Relaxed structures: amorphous Ge11Se84Te5

A learned potential made each cell by melting and quenching, and DFT then relaxed it at 0 K.

A cell of the glass, with its volume free (Ge11Se84Te5), relaxed in r2SCAN+rVV10:
100
Lattice="14.5707 0 0 0 14.5707 0 0 0 14.5707" pbc="T T T"
Se 7.359 3.378 0.397
Se 9.3 13.194 0.361
Se 7.618 8.223 0.723
Ge 10.83 11.411 0.886
Se 7.371 11.957 0.988
Se 12.024 1.05 1.142
Se 1.863 8.467 1.062
Te 1.507 5.428 1.17
Se 13.067 12.199 1.193
Se 4.587 1.24 1.615
Se 9.728 5.276 1.58
Se 1.063 2.825 1.715
Se 12.649 8.606 1.859
Se 9.935 1.535 2.129
Ge 7.832 6.496 2.364
Se 9.861 10.062 2.62
Se 12.915 14.025 2.644
Se 3.568 9.02 2.675
Se 5.799 5.314 2.793
Te 6.43 0.151 2.931
Se 13.248 6.553 2.906
Se 10.286 3.594 3.183
Se 8.053 11.512 3.184
Se 14.004 2.951 3.382
Se 2.302 14.086 3.966
Se 0.629 10.334 4.286
Se 8.475 7.51 4.412
Se 3.148 3.392 4.605
Ge 5.15 6.574 4.749
Te 2.776 7.648 4.674
Se 6.407 8.584 4.715
Se 3.827 12.449 4.719
Se 6.854 1.934 4.787
Se 11.875 6.753 4.785
Ge 0.866 3.337 5.236
Se 8.455 0.407 5.546
Se 13.151 10.269 5.454
Se 11.029 12.938 5.533
Ge 2.15 11.203 5.959
Se 0.199 5.39 6.216
Se 8.823 10.319 6.2
Ge 2.028 0.099 6.267
Te 9.133 4.298 6.327
Se 11.491 3.3 6.415
Se 12.985 8.136 6.389
Se 6.753 11.635 6.592
Se 12.531 14.361 6.59
Ge 3.699 4.185 6.777
Se 5.725 5.404 6.762
Se 0.499 1.751 6.96
Se 4.212 0.639 7.127
Se 10.409 11.465 7.348
Se 1.048 12.786 7.329
Se 3.162 9.545 7.386
Se 7.595 13.649 7.352
Se 2.16 5.903 7.455
Se 11.376 1.402 7.848
Se 9.267 6.265 7.856
Se 3.69 2.483 8.449
Se 7.419 1.869 8.988
Se 7.183 9.541 9.201
Se 2.927 10.572 9.533
Se 13.138 11.809 9.48
Se 4.361 12.418 9.471
Se 12.302 4.779 9.599
Se 13.746 9.592 9.617
Se 9.241 3.139 9.779
Se 14.456 3.874 9.795
Se 8.599 5.353 10.041
Se 11.691 8.535 10.219
Ge 6.26 11.363 10.449
Se 5.909 1.345 10.69
Se 14.116 1.729 10.74
Se 4.272 7.396 10.686
Se 8.043 12.896 10.727
Se 4.697 5.085 11.016
Se 8.1 8.395 11.053
Ge 12.488 6.505 11.219
Se 10.545 0.705 11.475
Se 13.571 13.054 11.467
Se 0.195 6.499 11.83
Ge 5.964 8.26 12.135
Se 2.877 4.206 12.18
Se 6.984 14.397 12.198
Se 11.398 13.312 12.37
Se 5.605 10.581 12.597
Se 2.374 0.703 13.006
Se 0.273 1.842 12.979
Se 10.735 2.538 12.998
Se 8.545 3.451 12.966
Se 14.449 8.465 13.111
Te 1.419 11.402 13.149
Se 11.226 6.265 13.261
Se 11.031 10.148 13.434
Se 3.114 9.678 13.973
Ge 12.262 8.22 14.108
Se 5.619 1.924 14.164
Se 5.802 7.1 14.185
Se 3.476 4.507 14.483
Se 2.018 13.525 14.495

A cell of the glass, with its volume free (Ge11Se84Te5), relaxed in r2SCAN+rVV10:
100
Lattice="14.5526 0 0 0 14.5526 0 0 0 14.5526" pbc="T T T"
Se 5.572 11.204 0.013
Se 14.405 5.303 0.087
Se 9.975 12.027 0.134
Se 10.826 3.583 0.218
Se 0.173 1.855 0.265
Se 12.377 8.197 0.286
Se 0.188 10.853 0.509
Se 5.797 5.126 0.626
Se 0.066 7.616 0.56
Se 12.989 0.317 0.656
Se 6.745 1.296 0.869
Ge 12.451 4.882 1.425
Se 7.774 5.917 1.618
Ge 11.585 1.931 1.754
Se 3.422 2.393 1.848
Ge 5.668 3.148 1.917
Se 11.52 6.956 2.147
Se 0.182 12.548 2.08
Se 4.778 8.027 2.196
Ge 5.373 11.667 2.337
Se 4.067 13.584 2.842
Ge 6.237 14.543 2.799
Se 9.909 0.743 3.001
Se 7.51 12.539 2.982
Se 12.858 3.332 3.202
Se 2.347 3.961 3.209
Ge 6.775 7.364 3.27
Se 8.642 8.881 3.338
Se 1.464 7.687 3.455
Se 4.422 9.884 3.579
Se 6.858 3.457 3.954
Se 1.504 11.818 3.992
Se 11.478 12.043 4.025
Se 0.544 0.839 4.06
Se 9.808 5.476 4.245
Se 14.247 8.878 4.41
Se 11.407 14.396 4.574
Se 6.222 1.353 4.784
Ge 1.883 2.543 5.078
Se 9.423 7.729 5.23
Se 13.011 7.122 5.381
Se 0.598 13.464 5.414
Se 6.495 6.853 5.604
Se 4.327 5.872 5.681
Te 2.577 7.685 5.823
Se 11.24 10.817 5.939
Se 11.013 4.666 6.124
Se 8.846 10.463 6.348
Se 0.549 4.074 6.363
Se 3.488 1.591 6.581
Se 9.243 1.655 6.957
Se 13.413 2.59 6.989
Se 5.487 10.193 7.051
Te 13.803 7.105 7.797
Se 9.783 5.158 7.987
Se 1.89 10.856 8.117
Se 8.145 3.259 8.156
Se 0.182 0.888 8.25
Se 11.092 1.147 8.385
Se 11.085 13.35 8.388
Se 2.157 1.999 8.538
Se 14.261 11.494 8.485
Se 11.558 8.185 8.582
Se 8.888 10.271 8.73
Se 3.082 12.866 8.712
Ge 5.168 11.788 8.824
Ge 6.707 9.264 8.869
Se 6.835 13.478 8.872
Se 6.849 6.914 8.993
Se 2.681 7.158 9.087
Se 4.879 4.048 9.489
Se 5.508 0.568 9.9
Ge 4.763 6.378 9.999
Se 0.068 4.547 10.283
Se 10.538 12.693 10.551
Se 5.551 10.268 10.654
Se 13.684 10.848 10.724
Se 11.662 7.79 10.898
Se 2.031 8.593 10.861
Se 8.813 1.717 11.381
Se 12.689 1.751 11.4
Se 12.689 4.116 11.498
Te 9.908 6.032 11.483
Se 12.681 12.751 11.604
Te 5.062 3.12 11.846
Se 1.588 3.582 11.883
Se 1.277 14.116 11.897
Se 5.241 13.817 11.977
Se 8.096 7.738 12.12
Se 4.825 6.985 12.296
Ge 0.275 1.645 12.42
Se 7.526 3.459 12.39
Se 2.474 7.049 12.564
Se 10.409 10.368 13.107
Se 9.735 0.686 13.231
Te 3.363 0.165 13.332
Se 1.92 11.125 13.449
Se 8.31 13.376 13.776
Se 8.985 8.681 14.058
Se 3.719 9.817 14.17

A cell of the glass, with its volume free (Ge11Se84Te5), relaxed in r2SCAN+rVV10:
100
Lattice="14.6742 0 0 0 14.6742 0 0 0 14.6742" pbc="T T T"
Se 3.064 5.87 0.044
Se 9.192 2.704 0.125
Se 7.576 9.641 0.074
Se 10.947 11.633 0.087
Se 13.81 9.906 0.155
Se 12.024 0.336 0.289
Ge 9.958 9.481 0.291
Se 0.866 13.103 0.399
Se 4.156 11.299 0.632
Se 3.979 1.018 0.694
Se 13.938 6.515 0.906
Se 4.791 4.771 1.176
Se 13.816 2.896 1.387
Se 4.527 9.176 1.497
Ge 1.356 5.623 1.736
Ge 14.555 11.446 1.801
Se 7.642 2.706 1.909
Se 5.722 14.447 1.898
Se 0.841 0.125 2.01
Te 12.329 4.865 2.027
Ge 2.257 8.857 2.162
Se 10.95 8.759 2.346
Ge 13.156 14.534 2.345
Se 4.295 12.763 2.547
Se 1.089 3.465 2.658
Se 7.938 6.65 2.927
Se 8.978 13.74 2.853
Se 12.798 12.326 3.125
Se 7.356 10.318 3.182
Se 1.39 10.634 3.431
Se 2.1 6.953 3.563
Ge 8.994 8.624 3.661
Se 12.442 1.487 3.94
Se 8.926 2.936 3.875
Se 6.107 6.94 4.381
Ge 8.395 12.038 4.411
Ge 9.105 0.666 4.601
Se 5.579 3.409 4.815
Se 3.266 3.933 4.799
Se 3.045 0.508 5.106
Te 11.548 5.2 5.215
Se 10.36 11.142 5.446
Se 11.243 0.315 5.646
Se 1.441 13.577 5.591
Se 13.169 7.038 5.799
Se 6.714 12.79 5.94
Se 7.203 0.439 6
Se 6.469 5.247 5.96
Se 9.479 9.032 5.97
Se 3.824 10.792 6.241
Se 2.327 2.457 6.324
Se 0.434 6.018 6.684
Se 4.181 7.323 7.105
Se 2.446 12.375 7.349
Se 8.933 3.384 7.367
Se 10.209 5.327 7.484
Se 2.803 9.095 7.679
Se 13.006 12.897 7.837
Se 13.12 10.579 7.923
Se 6.165 7.876 8.308
Se 3.947 0.365 8.684
Se 14.463 1.275 8.818
Se 5.291 2.29 8.848
Te 10.141 1.699 8.894
Te 9.584 13.2 8.856
Se 0.232 5.937 9.035
Se 3.606 3.914 9.124
Se 9.249 10.591 9.119
Se 0.103 13.707 9.334
Ge 11.476 10.076 9.636
Se 6.546 6.148 9.843
Se 11.706 7.71 9.809
Se 7.287 13.811 9.81
Se 9.403 7.152 9.947
Se 1.789 7.431 9.946
Se 12.346 4.105 10.429
Se 4.212 11.284 10.697
Se 2.978 0.138 10.807
Se 0.795 9.508 10.776
Ge 13.447 2.048 10.9
Se 8.614 2.371 10.873
Se 3.926 4.295 11.408
Se 12.372 11.376 11.418
Se 4.954 6.449 11.544
Se 11.887 0.429 11.617
Se 7.979 0.288 11.731
Se 4.36 13.256 11.922
Se 2.647 10.058 12.036
Se 0.765 4.604 12.245
Ge 8.81 7.477 12.253
Se 7.418 9.382 12.397
Se 10.406 12.057 12.515
Se 0.451 2.27 12.598
Te 13.035 5.234 12.658
Se 13.379 14.128 13.192
Se 7.717 5.634 13.289
Se 10.855 7.988 13.365
Se 5.057 2.843 14.467
Se 9.698 4.952 14.495
Se 1.214 8.748 14.664

A cell of the glass, with its volume free (Ge11Se84Te5), relaxed in r2SCAN+rVV10:
100
Lattice="14.5612 0 0 0 14.5612 0 0 0 14.5612" pbc="T T T"
Se 12.266 12.483 0.064
Se 0.2 6.932 0.26
Se 7.122 1.123 0.691
Se 1.062 1.785 0.841
Te 7.287 5.04 0.849
Ge 11.486 10.48 1.091
Se 4.82 12.104 1.09
Se 0.926 12.668 1.109
Se 8.031 13.438 1.081
Se 1.584 4.037 1.246
Se 11.569 6.949 1.15
Se 5.828 9.975 1.201
Ge 2.691 11.086 1.318
Se 10.182 2.037 1.383
Se 12.564 2.266 1.495
Se 9.116 10.628 1.498
Se 5.025 5.832 1.686
Se 9.679 7.302 2.514
Se 4.424 2.559 2.736
Se 6.732 2.122 2.782
Ge 1.49 0.956 3.044
Se 12.747 9.917 2.989
Te 12.37 4.465 3.183
Se 3.775 0.32 3.255
Ge 0.41 4.412 3.3
Ge 4.934 9.347 3.296
Se 2.599 9.848 3.349
Se 0.354 13.423 3.268
Se 5.679 7.095 3.608
Se 10.388 13.412 3.572
Se 1.483 6.512 3.723
Ge 9.157 11.384 3.758
Ge 11.165 8.43 4.036
Se 7.017 12.208 4.432
Se 1.103 2.603 4.729
Se 9.011 4.352 4.667
Se 9.146 2.038 5.114
Se 12.972 0.446 5.25
Se 12.337 6.764 5.161
Se 5.338 4.498 5.309
Se 5.95 10.293 5.259
Se 9.823 9.861 5.433
Se 11.751 13.032 5.524
Te 2.385 6.427 6.093
Te 5.164 2.079 6.186
Se 0.518 11.457 6.423
Se 4.015 13.318 6.371
Se 9.811 5.607 6.524
Se 7.664 1.47 6.831
Se 12.24 1.832 7.018
Se 6.035 5.87 7.18
Se 2.202 14.557 7.331
Se 0.738 7.847 7.386
Se 1.83 9.963 7.592
Se 13.515 5.177 7.791
Se 7.988 4.992 8.047
Se 11.975 9.122 8.143
Se 13.523 12.252 8.06
Se 0.697 3.721 8.339
Se 4.47 12.056 8.286
Se 4.67 2.839 8.602
Te 13.946 1.548 8.87
Se 10.683 7.367 8.936
Se 6.281 8.772 9.052
Ge 3.518 0.796 9.167
Se 7.389 10.793 9.263
Se 10.06 1.351 9.501
Se 11.048 10.979 9.491
Se 5.25 13.794 9.68
Ge 12.527 6.085 9.797
Se 2.582 6.148 10.04
Se 0.207 12.797 10.003
Se 2.83 8.434 10.506
Se 8.082 1.764 10.715
Se 9.238 10.207 10.664
Se 11.615 4.231 10.929
Se 11.159 14.329 10.874
Se 2.089 1.419 11.004
Se 13.768 7.602 11.133
Se 5.078 8.648 11.105
Se 5.612 5.454 11.302
Se 14.256 11.115 11.534
Se 5.385 3.116 11.572
Se 7.844 6.033 11.713
Se 0.369 4.069 12.187
Se 2.4 5.195 12.202
Se 12.086 11.645 12.42
Se 2.405 14.284 12.539
Se 8.859 2.895 12.629
Se 12.202 0.978 12.668
Ge 13.701 5.982 12.888
Se 11.415 5.276 13.084
Se 8.838 13.641 13.444
Se 4.465 0.455 13.649
Ge 10.072 1.17 13.742
Se 4.234 2.733 13.69
Se 7.936 6.962 13.887
Se 2.418 9.782 13.903
Se 11.421 8.721 14.046
Se 0.144 9.214 14.188

A cell of the glass, with its volume free (Ge11Se84Te5), relaxed in r2SCAN+rVV10:
100
Lattice="14.5543 0 0 0 14.5543 0 0 0 14.5543" pbc="T T T"
Se 5.718 6.087 0.03
Se 5.195 3.905 0.087
Se 2.072 10.027 0.124
Se 1.875 5.768 0.247
Te 12.441 10.211 0.37
Se 0.16 11.346 0.443
Ge 11.852 1.681 0.492
Se 0.502 0.45 0.699
Se 13.542 3.281 0.929
Se 11.814 4.952 0.9
Se 9.329 7.367 1.735
Se 4.558 7.057 2.031
Se 10.17 1.123 2.105
Se 7.345 13.649 2.121
Se 1.836 4.523 2.2
Se 13.193 6.443 2.192
Se 6.691 10.064 2.567
Se 8.447 11.662 2.656
Se 3.733 12.708 2.809
Ge 11.384 7.734 2.931
Se 11.918 10.05 2.856
Se 0.364 14.218 2.949
Se 4.019 5.216 3.2
Se 11.402 14.026 3.384
Se 8.316 3.722 3.535
Se 5.4 1.671 3.74
Se 1.046 8.6 3.742
Ge 5.606 13.874 3.728
Ge 8.513 7.291 3.97
Se 0.027 1.546 4.234
Se 3.253 9.265 4.21
Se 2.517 1.938 4.38
Se 11.819 3.248 4.423
Se 7.102 5.457 4.519
Se 7.065 9.089 4.653
Se 2.977 11.563 4.709
Se 10.604 7.181 5.106
Se 9.545 2.76 5.248
Se 9.873 13.859 5.232
Te 0.323 7.126 5.694
Se 10.573 11.676 5.924
Se 13.123 4.157 6.025
Se 14.348 11.726 6.027
Se 6.103 13.372 5.989
Te 6.725 1.326 6.199
Se 2.95 3.235 6.28
Se 11.672 0.774 6.804
Se 1.06 13.541 6.781
Se 13.158 8.417 7.003
Se 8.125 7.344 7.261
Se 4.808 10.209 7.374
Se 12.365 11.894 7.375
Se 13.578 2.102 7.56
Se 3.656 1.67 7.865
Se 2.644 10.093 8.22
Se 8.032 10.914 8.308
Se 9.373 8.965 8.397
Se 8.025 0.429 8.522
Ge 10.179 1.266 8.694
Ge 2.062 12.399 8.684
Se 7.07 4.025 8.831
Ge 6.838 6.394 9.062
Se 14.278 8.984 9.078
Se 10.384 3.615 9.155
Se 13.939 5.45 9.159
Se 4.514 6.893 9.238
Se 1.66 1.535 9.267
Ge 12.718 3.435 9.404
Se 6.12 10.149 9.389
Se 4.054 13.326 9.565
Se 0.248 12.547 10.274
Se 10.803 12.656 10.363
Se 11.15 0.394 10.696
Te 12.425 9.336 10.747
Ge 2.821 0.307 10.937
Se 6.415 3.73 11.082
Se 7.846 7.093 11.114
Se 2.404 4.467 11.249
Se 6.906 13.035 11.255
Ge 0.057 4.867 11.366
Se 13.485 2.753 11.558
Se 4.639 7.233 11.611
Se 11.861 7.045 11.761
Se 2.352 7.693 11.907
Ge 9.084 12.377 12.009
Se 8.135 4.948 12.096
Se 1.32 13.475 12.146
Se 2.271 10.022 12.319
Se 9.263 10.02 12.252
Se 4.235 1.401 12.432
Se 13.83 6.51 12.925
Se 5.647 10.108 13.054
Se 5.69 12.468 13.202
Se 7.824 0.721 13.252
Se 10.62 2.943 13.413
Te 2.689 3.494 13.616
Se 7.719 9.588 14.025
Se 9.448 13.632 13.992
Se 13.004 14.301 14.321
Se 8.536 2.58 14.475

A cell of the glass, with its volume free (Ge11Se84Te5), relaxed in r2SCAN+rVV10:
100
Lattice="14.5315 0 0 0 14.5315 0 0 0 14.5315" pbc="T T T"
Se 12.754 0.49 0.254
Se 7.752 11.858 0.594
Se 9.894 7.05 0.919
Se 4.392 6.798 0.995
Se 9.811 2.569 1.069
Se 5.56 12.546 1.227
Se 14.354 1.802 1.317
Se 0.703 7.821 1.422
Te 5.75 4.554 1.459
Se 7.569 2.108 1.622
Se 13.546 6.207 1.669
Se 4.614 10.434 1.76
Se 9.401 12.606 2.07
Ge 2.554 6.674 2.445
Se 2.217 13.718 2.477
Se 14.204 11.378 2.907
Se 2.202 4.439 3.059
Se 11.147 9.396 3.085
Ge 0.294 0.394 3.206
Se 4.666 1.108 3.748
Se 13.084 13.38 3.65
Se 7.216 6.715 3.769
Se 9.594 11.008 3.797
Se 11.208 5.598 4.011
Se 3.186 8.314 4.078
Se 13.086 9.938 4.325
Se 6.443 12.276 4.435
Se 2.536 12.46 4.441
Se 8.327 0.82 4.456
Se 6.899 8.958 4.501
Se 11.638 1.692 4.641
Se 0.618 4.63 4.944
Se 6.426 2.126 4.983
Se 14.353 6.827 5.047
Ge 4.545 13.604 4.989
Se 1.059 1.599 5.124
Ge 9.135 6.161 5.103
Ge 11.186 3.852 5.606
Ge 1.781 7.874 5.922
Ge 13.435 1.714 6.164
Se 5.289 8.99 6.193
Se 4.526 5.651 6.251
Se 9.011 4.199 6.49
Se 9.313 8.112 6.451
Ge 7.035 12.87 6.641
Se 8.815 14.453 6.583
Se 4.104 3.418 6.742
Se 1.413 10.065 6.818
Se 13.01 3.821 7.196
Se 4.903 13.737 7.339
Se 12.755 8.47 7.529
Se 12.047 10.744 7.573
Se 13.266 14.32 7.592
Se 2.922 6.686 7.663
Se 8.094 11.037 7.676
Se 10.832 7.202 7.986
Se 1.014 13.942 7.971
Se 5.993 2.946 8.148
Se 6.404 9.51 8.24
Se 9.846 2.251 8.948
Se 6.56 6.511 8.941
Se 1.03 9.418 9.087
Se 10.983 11.141 9.576
Se 2.551 2.524 9.874
Se 5.77 4.405 9.914
Ge 1.09 0.644 10.032
Se 2.932 9.919 10.324
Se 13.432 1.449 10.423
Te 9.539 4.227 10.354
Se 8.637 0.19 10.747
Se 11.906 5.338 10.73
Se 1.055 6.049 10.728
Se 6.755 7.428 11.063
Se 7.936 10.949 11.295
Te 12.818 11.972 11.256
Se 1.799 13.258 11.288
Se 10.903 7.351 11.419
Te 4.049 7.715 11.392
Ge 1.512 3.826 11.563
Se 7.161 13.062 11.83
Se 10.306 0.874 12.255
Te 14.302 9.535 12.306
Se 14.179 2.571 12.37
Se 5.689 1.971 12.815
Se 1.478 7.126 12.789
Se 4.981 9.6 12.878
Se 9.581 10.275 12.913
Se 10.921 12.172 13.009
Se 9.659 2.959 13.162
Se 2.854 4.183 13.524
Se 1.61 13.62 13.591
Se 3.471 1.924 13.691
Ge 11.562 7.21 13.7
Se 6.98 5.237 13.873
Se 13.069 5.386 14.035
Se 13.996 12.997 14.227
Se 12.72 9.254 14.261
Se 6.845 0.699 14.365
Se 7.857 7.379 14.373
Se 3.256 10.104 14.435
